Relaxed structures: P63/mmc Zr3Al3C5(0001) on Fm-3m GdSb(100)

12 cells of Zr3Al3C5(0001) on 6 of GdSb(100), with [11-20] along [01-3]; the film is strained by +3.5% and −3.3% in the plane and +0.1% along its normal. The learned potential PET-MAD placed the film on the substrate, for up to three pairs of terminations. DFT then relaxed up to 6 Å on each side of the interface, with the rest of the substrate held and the rest of the film rigid, and the same atoms of each slab alone.

The interface (36 Al, 60 C, 24 Gd, 24 Sb and 36 Zr atoms), relaxed in r2SCAN+rVV10:
180
Lattice="4.4039 8.8078 0 -8.8078 8.8078 0 0 0 38.4" pbc="T T F"
Sb -0.003 0.007 7.143
Sb -4.406 4.411 7.143
Sb -0.002 4.411 7.143
Sb -4.406 8.815 7.143
Sb -0.002 8.815 7.143
Sb -4.406 13.219 7.143
Gd -2.206 2.21 7.387
Gd -6.61 6.614 7.387
Gd -2.206 6.614 7.387
Gd 2.198 6.614 7.387
Gd -6.61 11.018 7.387
Gd -2.206 11.018 7.387
Gd 0.002 0.006 10.294
Gd -4.402 4.41 10.294
Gd 0.002 4.41 10.294
Gd -4.402 8.814 10.294
Gd 0.002 8.814 10.294
Gd -4.402 13.218 10.294
Sb -2.203 2.208 10.373
Sb -6.606 6.612 10.373
Sb -2.203 6.612 10.373
Sb 2.201 6.612 10.373
Sb -6.606 11.016 10.373
Sb -2.203 11.016 10.373
Sb 0.002 0.02 13.353
Sb -4.408 4.411 13.395
Sb 0.003 4.403 13.396
Gd -6.59 6.63 13.436
Gd -2.21 6.625 13.445
Gd 2.2 6.617 13.413
Sb -0.004 8.816 13.375
Sb -4.399 13.215 13.374
Sb -4.4 8.815 13.469
Gd -6.581 11.01 13.472
Gd -2.221 11.007 13.468
Gd 2.197 11.001 13.475
Gd -8.73 8.8 16.315
Gd -0.006 4.382 16.376
Gd -0.12 8.815 16.361
Gd 0.056 13.145 16.369
Gd -4.429 13.351 16.352
Sb 2.162 6.69 16.539
Sb -6.558 6.605 16.598
Sb -2.185 6.565 16.648
Gd -4.359 8.801 16.617
Sb 2.2 10.897 16.661
Sb -6.601 11.052 16.7
Sb -2.209 11.082 16.683
Al -2.255 3.661 19.241
Al -4.085 6.546 19.163
Al -0.817 6.589 19.206
Al 2.505 6.627 19.207
Al -6.031 9.636 19.21
Al -2.567 9.633 19.195
Al -2.982 15.417 19.215
Al -0.462 0.787 19.252
Al 1.093 3.629 19.27
Al 0.75 9.608 19.264
Al -4.446 12.434 19.262
Al -1.171 12.472 19.259
C -4.271 8.587 19.496
C 0.891 5.612 19.909
C -0.895 8.572 19.859
C -4.598 14.433 19.925
C -0.547 2.711 20.01
C -2.389 5.615 20.018
C -7.553 8.569 19.965
C 2.389 8.569 20.031
C 0.541 11.524 20.017
C -1.278 14.432 20.006
C -6.048 11.509 20.087
C -2.749 11.508 20.076
Zr -3.938 4.664 21.539
Zr -0.641 4.658 21.524
Zr -5.8 7.59 21.484
Zr -2.436 7.56 21.495
Zr 0.843 7.614 21.503
Zr -7.618 10.546 21.542
Zr -1.013 10.549 21.525
Zr 2.298 10.545 21.53
Zr -4.324 10.588 21.534
Zr -6.132 13.472 21.502
Zr -2.827 13.471 21.506
Zr -4.688 16.434 21.502
C -0.414 0.735 22.805
C -2.25 3.685 22.805
C 1.047 3.686 22.799
C -4.081 6.633 22.759
C -0.797 6.625 22.771
C 2.513 6.618 22.782
C -5.913 9.538 22.783
C -2.629 9.538 22.768
C 0.678 9.541 22.789
C -4.454 12.481 22.793
C -1.147 12.487 22.807
C -2.968 15.439 22.772
Zr -4.214 8.569 24.146
Zr -0.542 2.703 24.179
Zr -2.376 5.63 24.177
Zr 0.932 5.637 24.159
Zr -7.516 8.565 24.166
Zr -0.912 8.569 24.162
Zr 2.392 8.567 24.172
Zr -6.049 11.512 24.183
Zr -2.745 11.506 24.179
Zr 0.557 11.504 24.175
Zr -1.281 14.443 24.167
Zr -4.581 14.45 24.152
C -3.963 4.654 25.565
C -0.66 4.654 25.565
C -5.797 7.59 25.565
C -2.494 7.59 25.565
C 0.808 7.591 25.565
C -7.632 10.526 25.565
C -4.329 10.526 25.565
C -1.027 10.526 25.565
C 2.276 10.526 25.565
C -6.164 13.462 25.565
C -2.862 13.462 25.565
C -4.696 16.398 25.565
Zr -0.433 0.731 26.817
Zr -2.268 3.667 26.817
Zr 1.035 3.667 26.817
Zr -4.103 6.603 26.817
Zr -0.8 6.603 26.817
Zr 2.503 6.603 26.817
Zr -5.938 9.539 26.817
Zr -2.635 9.539 26.817
Zr 0.668 9.539 26.817
Zr -4.47 12.475 26.817
Zr -1.167 12.475 26.817
Zr -3.002 15.411 26.817
C -0.535 2.7 28.252
C -2.37 5.635 28.252
C 0.933 5.635 28.252
C -7.508 8.571 28.252
C -4.205 8.571 28.252
C -0.902 8.571 28.252
C 2.401 8.571 28.252
C -6.04 11.507 28.252
C -2.737 11.507 28.252
C 0.566 11.507 28.252
C -4.572 14.443 28.252
C -1.269 14.443 28.252
Al -3.97 4.652 29.124
Al -0.666 4.652 29.124
Al -5.804 7.588 29.124
Al -2.502 7.588 29.124
Al 0.801 7.588 29.124
Al -7.639 10.524 29.124
Al -4.336 10.524 29.124
Al -1.034 10.524 29.124
Al 2.269 10.524 29.124
Al -6.171 13.46 29.124
Al -2.868 13.46 29.124
Al -4.703 16.396 29.124
C -3.99 4.645 31.093
C -0.687 4.645 31.093
C -5.825 7.581 31.093
C -2.522 7.581 31.093
C 0.781 7.581 31.093
C -7.66 10.517 31.093
C -4.357 10.517 31.093
C -1.054 10.517 31.093
C 2.249 10.517 31.093
C -6.192 13.453 31.093
C -2.889 13.453 31.093
C -4.724 16.388 31.093
Al -0.514 2.713 31.291
Al -2.349 5.649 31.291
Al 0.954 5.649 31.291
Al -7.487 8.585 31.291
Al -4.184 8.585 31.291
Al -0.881 8.585 31.291
Al 2.422 8.585 31.291
Al -6.019 11.521 31.291
Al -2.716 11.521 31.291
Al 0.587 11.521 31.291
Al -4.551 14.457 31.291
Al -1.248 14.457 31.291

The strained slab of P63/mmc Zr3Al3C5(0001) alone (36 Al, 60 C and 36 Zr atoms), relaxed in r2SCAN+rVV10:
132
Lattice="4.4039 8.8078 0 -8.8078 8.8078 0 0 0 25.6" pbc="T T F"
Al -0.434 0.746 6.81
Al -2.269 3.681 6.81
Al 1.034 3.681 6.81
Al -4.104 6.617 6.81
Al -0.801 6.617 6.81
Al 2.501 6.618 6.81
Al -5.939 9.554 6.81
Al -2.637 9.553 6.81
Al 0.667 9.553 6.81
Al -4.471 12.489 6.81
Al -1.168 12.49 6.81
Al -3.003 15.425 6.81
C -0.585 2.688 7.314
C -2.419 5.624 7.314
C 0.883 5.624 7.314
C -7.557 8.56 7.314
C -4.255 8.56 7.314
C -0.951 8.56 7.314
C 2.352 8.56 7.314
C -6.089 11.497 7.314
C -2.786 11.496 7.314
C 0.516 11.496 7.314
C -4.622 14.432 7.314
C -1.318 14.433 7.314
Zr -3.948 4.671 9.051
Zr -0.645 4.671 9.052
Zr -5.783 7.607 9.052
Zr -2.48 7.607 9.051
Zr 0.823 7.607 9.051
Zr -7.618 10.543 9.051
Zr -4.315 10.543 9.051
Zr -1.012 10.543 9.052
Zr 2.291 10.543 9.052
Zr -6.15 13.479 9.052
Zr -2.847 13.479 9.051
Zr -4.682 16.415 9.052
C -0.428 0.745 10.259
C -2.263 3.681 10.259
C 1.04 3.681 10.259
C -4.098 6.617 10.259
C -0.795 6.617 10.259
C 2.508 6.617 10.259
C -5.933 9.553 10.259
C -2.63 9.553 10.259
C 0.673 9.553 10.259
C -4.465 12.489 10.259
C -1.162 12.489 10.259
C -2.997 15.425 10.259
Zr -0.558 2.699 11.658
Zr -2.393 5.635 11.658
Zr 0.91 5.635 11.658
Zr -7.53 8.57 11.658
Zr -4.228 8.57 11.658
Zr -0.925 8.57 11.658
Zr 2.378 8.57 11.658
Zr -6.062 11.506 11.658
Zr -2.76 11.506 11.658
Zr 0.543 11.506 11.658
Zr -4.595 14.442 11.658
Zr -1.292 14.442 11.658
C -3.977 4.652 13.05
C -0.674 4.652 13.05
C -5.812 7.588 13.05
C -2.509 7.588 13.05
C 0.794 7.588 13.05
C -7.647 10.524 13.05
C -4.344 10.524 13.05
C -1.041 10.524 13.05
C 2.262 10.524 13.05
C -6.179 13.46 13.05
C -2.876 13.46 13.05
C -4.711 16.396 13.05
Zr -0.448 0.729 14.302
Zr -2.283 3.665 14.302
Zr 1.02 3.665 14.302
Zr -4.118 6.601 14.302
Zr -0.815 6.601 14.302
Zr 2.488 6.601 14.302
Zr -5.953 9.537 14.302
Zr -2.65 9.537 14.302
Zr 0.653 9.537 14.302
Zr -4.485 12.473 14.302
Zr -1.182 12.473 14.302
Zr -3.017 15.409 14.302
C -0.549 2.697 15.737
C -2.384 5.633 15.737
C 0.919 5.633 15.737
C -7.522 8.569 15.737
C -4.219 8.569 15.737
C -0.916 8.569 15.737
C 2.387 8.569 15.737
C -6.054 11.505 15.737
C -2.751 11.505 15.737
C 0.552 11.505 15.737
C -4.586 14.441 15.737
C -1.283 14.441 15.737
Al -3.984 4.65 16.61
Al -0.681 4.65 16.61
Al -5.819 7.586 16.61
Al -2.516 7.586 16.61
Al 0.787 7.586 16.61
Al -7.654 10.522 16.61
Al -4.351 10.522 16.61
Al -1.048 10.522 16.61
Al 2.255 10.522 16.61
Al -6.186 13.458 16.61
Al -2.883 13.458 16.61
Al -4.718 16.394 16.61
C -4.004 4.643 18.578
C -0.701 4.643 18.578
C -5.839 7.578 18.578
C -2.536 7.578 18.578
C 0.767 7.578 18.578
C -7.674 10.514 18.578
C -4.371 10.514 18.578
C -1.068 10.514 18.578
C 2.235 10.514 18.578
C -6.206 13.45 18.578
C -2.903 13.45 18.578
C -4.738 16.386 18.578
Al -0.528 2.711 18.776
Al -2.363 5.647 18.776
Al 0.94 5.647 18.776
Al -7.501 8.583 18.776
Al -4.198 8.583 18.776
Al -0.895 8.583 18.776
Al 2.408 8.583 18.776
Al -6.033 11.518 18.776
Al -2.73 11.518 18.776
Al 0.573 11.518 18.776
Al -4.565 14.454 18.776
Al -1.262 14.454 18.776

The interface (36 Al, 60 C, 24 Gd, 24 Sb and 36 Zr atoms), relaxed in r2SCAN+rVV10:
180
Lattice="4.4039 8.8078 0 -8.8078 8.8078 0 0 0 38.4" pbc="T T F"
Sb -0.003 0.007 7.18
Sb -4.406 4.411 7.18
Sb -0.002 4.411 7.18
Sb -4.406 8.815 7.18
Sb -0.002 8.815 7.18
Sb -4.406 13.219 7.18
Gd -2.206 2.21 7.424
Gd -6.61 6.614 7.424
Gd -2.206 6.614 7.424
Gd 2.198 6.614 7.424
Gd -6.61 11.018 7.424
Gd -2.206 11.018 7.424
Gd 0.002 0.006 10.331
Gd -4.402 4.41 10.331
Gd 0.002 4.41 10.331
Gd -4.402 8.814 10.331
Gd 0.002 8.814 10.331
Gd -4.402 13.218 10.331
Sb -2.203 2.208 10.41
Sb -6.606 6.612 10.41
Sb -2.203 6.612 10.41
Sb 2.201 6.612 10.41
Sb -6.606 11.016 10.41
Sb -2.203 11.016 10.41
Gd -2.222 2.235 13.446
Gd 2.176 6.637 13.445
Gd -2.22 6.674 13.407
Gd -6.607 11.069 13.449
Sb -0.008 0.068 13.516
Sb -4.386 4.432 13.51
Sb -0.028 4.418 13.501
Gd -6.61 6.638 13.461
Sb -4.447 8.889 13.531
Sb 0.008 8.888 13.532
Gd -2.221 11.058 13.488
Sb -4.436 13.243 13.56
Sb -2.323 6.849 16.328
Sb 2.156 6.699 16.415
Sb -6.58 6.696 16.465
Sb -2.22 11.143 16.498
Gd -0.164 4.805 16.679
Gd -4.407 17.509 16.659
Gd -4.409 4.564 16.753
Gd -0.059 8.878 17.043
Gd -4.506 8.972 16.988
Sb -2.139 2.33 17.138
Sb -6.864 11.226 17.131
Gd -4.358 13.304 17.104
Al -2.046 6.414 19.009
Al -5.385 6.421 19.141
Al 1.362 6.407 19.055
C -0.322 5.371 19.246
Al -2.331 12.196 19.199
C -3.699 5.379 19.313
Al -7.07 9.319 19.331
C -4.369 17.203 19.307
C -1.809 2.45 19.428
C 1.053 8.335 19.429
C -5.39 8.369 19.405
Al 2.707 9.298 19.369
C -7.287 11.265 19.429
C -2.582 14.142 19.408
C -5.788 14.199 19.424
Al -4.178 15.259 19.422
C -2.151 8.327 19.471
C -4.015 11.293 19.479
C -0.689 11.255 19.537
Al -0.155 3.458 19.588
Al -5.653 12.289 19.649
Al 0.909 12.272 19.562
Al -3.755 9.383 19.764
Al -0.567 9.364 19.832
Al -3.643 5.483 21.34
Al -0.324 5.498 21.305
Al -1.814 2.424 21.445
Al -5.48 8.294 21.407
Al 1.192 8.268 21.418
Al -2.505 14.179 21.388
Al -5.841 14.28 21.404
Al -4.351 17.189 21.384
Al -2.15 8.219 21.46
Al -7.275 11.224 21.451
Al -3.942 11.358 21.462
Al -0.736 11.361 21.49
C -0.172 3.464 22.011
C -3.473 3.485 22.144
C -3.841 9.335 22.106
C -0.542 9.322 22.132
C -5.69 12.284 22.139
C -5.33 6.391 22.208
C -2.019 6.358 22.225
C 1.274 6.384 22.223
C -7.149 9.321 22.181
C 2.762 9.318 22.173
C -4.214 15.235 22.158
C -2.389 12.291 22.297
Zr -0.093 1.469 23.722
Zr -1.943 4.449 23.675
Zr 1.368 4.442 23.681
Zr -3.768 7.347 23.712
Zr -0.452 7.344 23.71
Zr -7.065 7.354 23.689
Zr 2.848 7.36 23.703
Zr -5.597 10.289 23.707
Zr -2.3 10.294 23.711
Zr 1.001 10.287 23.706
Zr -4.128 13.241 23.703
Zr -0.834 13.254 23.708
C -1.784 2.48 24.962
C -3.619 5.416 24.962
C -0.316 5.416 24.962
C -5.454 8.352 24.962
C -2.151 8.352 24.962
C 1.152 8.352 24.962
C -7.289 11.288 24.962
C -3.986 11.288 24.962
C -0.683 11.288 24.962
C -5.821 14.224 24.962
C -2.518 14.224 24.962
C -4.353 17.16 24.962
Zr -0.184 3.461 26.349
Zr -5.322 6.397 26.349
Zr -2.019 6.397 26.349
Zr 1.284 6.397 26.349
Zr -7.157 9.333 26.349
Zr -3.854 9.333 26.349
Zr -0.551 9.333 26.349
Zr 2.752 9.333 26.349
Zr -5.689 12.269 26.349
Zr -2.386 12.269 26.349
Zr 0.917 12.269 26.349
Zr -4.221 15.205 26.349
C -0.055 1.508 27.751
C -1.89 4.444 27.751
C 1.413 4.444 27.751
C -7.028 7.38 27.751
C -3.725 7.38 27.751
C -0.422 7.38 27.751
C 2.881 7.38 27.751
C -5.56 10.316 27.751
C -2.257 10.316 27.751
C 1.046 10.316 27.751
C -4.092 13.252 27.751
C -0.789 13.252 27.751
Zr -1.743 2.5 28.955
Zr -3.578 5.436 28.955
Zr -0.275 5.436 28.955
Zr -5.413 8.372 28.955
Zr -2.11 8.372 28.955
Zr 1.193 8.372 28.955
Zr -7.248 11.308 28.955
Zr -3.945 11.308 28.955
Zr -0.642 11.308 28.955
Zr -5.78 14.243 28.955
Zr -2.477 14.243 28.955
Zr -4.312 17.18 28.955
C -0.211 3.453 30.746
C -5.349 6.389 30.746
C -2.046 6.389 30.746
C 1.257 6.389 30.746
C -7.184 9.325 30.746
C -3.881 9.325 30.746
C -0.578 9.325 30.746
C 2.725 9.325 30.746
C -5.716 12.261 30.746
C -2.413 12.261 30.746
C 0.89 12.261 30.746
C -4.248 15.197 30.746
Al -0.056 1.511 31.179
Al -1.891 4.447 31.179
Al 1.412 4.447 31.179
Al -7.028 7.383 31.179
Al -3.725 7.383 31.179
Al -0.422 7.383 31.179
Al 2.88 7.383 31.179
Al -5.56 10.319 31.179
Al -2.258 10.319 31.179
Al 1.045 10.319 31.179
Al -4.092 13.255 31.179
Al -0.789 13.255 31.179

The strained slab of P63/mmc Zr3Al3C5(0001) alone (36 Al, 60 C and 36 Zr atoms), relaxed in r2SCAN+rVV10:
132
Lattice="4.4039 8.8078 0 -8.8078 8.8078 0 0 0 25.6" pbc="T T F"
Al -3.483 3.537 6.808
Al -0.181 3.538 6.807
Al -5.318 6.473 6.808
Al -2.015 6.473 6.807
Al 1.288 6.473 6.807
Al -7.153 9.41 6.808
Al -3.85 9.409 6.808
Al -0.547 9.409 6.808
Al 2.756 9.409 6.808
Al -5.685 12.345 6.808
Al -2.382 12.345 6.808
Al -4.217 15.281 6.808
C -1.828 2.526 7
C -3.663 5.463 7
C -0.36 5.463 7
C -5.499 8.399 7
C -2.195 8.399 7
C 1.108 8.399 7
C -7.333 11.335 7
C -4.029 11.334 7
C -0.727 11.335 7
C -5.865 14.27 7
C -2.562 14.271 7
C -4.397 17.206 7
Al -1.8 2.54 8.972
Al -3.635 5.476 8.971
Al -0.332 5.476 8.972
Al -5.47 8.412 8.972
Al -2.167 8.412 8.972
Al 1.136 8.412 8.971
Al -7.304 11.348 8.972
Al -4.002 11.348 8.971
Al -0.699 11.348 8.972
Al -5.837 14.284 8.972
Al -2.534 14.284 8.971
Al -4.369 17.22 8.972
C -3.51 3.52 9.844
C -0.207 3.519 9.844
C -5.345 6.456 9.844
C -2.042 6.455 9.844
C 1.261 6.455 9.844
C -7.18 9.391 9.844
C -3.877 9.392 9.844
C -0.574 9.392 9.844
C 2.729 9.392 9.844
C -5.712 12.327 9.844
C -2.409 12.327 9.844
C -4.244 15.263 9.844
Zr -0.112 1.557 11.278
Zr -1.947 4.493 11.278
Zr 1.356 4.493 11.278
Zr -7.085 7.429 11.278
Zr -3.782 7.429 11.278
Zr -0.479 7.429 11.278
Zr 2.824 7.429 11.278
Zr -5.617 10.365 11.278
Zr -2.314 10.365 11.278
Zr 0.989 10.365 11.278
Zr -4.149 13.301 11.278
Zr -0.846 13.301 11.278
C -1.8 2.545 12.584
C -3.635 5.481 12.584
C -0.332 5.481 12.584
C -5.47 8.416 12.584
C -2.167 8.416 12.584
C 1.136 8.416 12.584
C -7.305 11.352 12.584
C -4.002 11.352 12.584
C -0.699 11.352 12.584
C -5.837 14.288 12.584
C -2.534 14.288 12.584
C -4.369 17.224 12.584
Zr -3.503 3.526 13.971
Zr -0.2 3.526 13.971
Zr -5.338 6.461 13.971
Zr -2.035 6.461 13.971
Zr 1.268 6.461 13.971
Zr -7.173 9.397 13.971
Zr -3.87 9.397 13.971
Zr -0.567 9.397 13.971
Zr 2.735 9.397 13.971
Zr -5.705 12.333 13.971
Zr -2.402 12.333 13.971
Zr -4.237 15.269 13.971
C -0.072 1.573 15.373
C -1.907 4.508 15.373
C 1.396 4.508 15.373
C -7.044 7.444 15.373
C -3.741 7.444 15.373
C -0.439 7.444 15.373
C 2.864 7.445 15.373
C -5.576 10.38 15.373
C -2.273 10.38 15.373
C 1.029 10.38 15.373
C -4.108 13.316 15.373
C -0.805 13.316 15.373
Zr -1.76 2.564 16.577
Zr -3.595 5.5 16.577
Zr -0.292 5.5 16.577
Zr -5.429 8.436 16.577
Zr -2.127 8.436 16.577
Zr 1.176 8.436 16.577
Zr -7.264 11.372 16.577
Zr -3.962 11.372 16.577
Zr -0.659 11.372 16.577
Zr -5.796 14.308 16.577
Zr -2.493 14.308 16.577
Zr -4.329 17.244 16.577
C -0.227 3.517 18.368
C -5.365 6.453 18.368
C -2.062 6.453 18.368
C 1.241 6.453 18.368
C -7.2 9.389 18.368
C -3.897 9.389 18.368
C -0.594 9.389 18.368
C 2.709 9.389 18.368
C -5.732 12.325 18.368
C -2.429 12.325 18.368
C 0.874 12.325 18.368
C -4.264 15.261 18.368
Al -0.072 1.576 18.801
Al -1.907 4.512 18.801
Al 1.396 4.512 18.801
Al -7.045 7.448 18.801
Al -3.742 7.448 18.801
Al -0.439 7.448 18.801
Al 2.864 7.448 18.801
Al -5.577 10.384 18.801
Al -2.274 10.384 18.801
Al 1.029 10.384 18.801
Al -4.109 13.319 18.801
Al -0.806 13.319 18.801
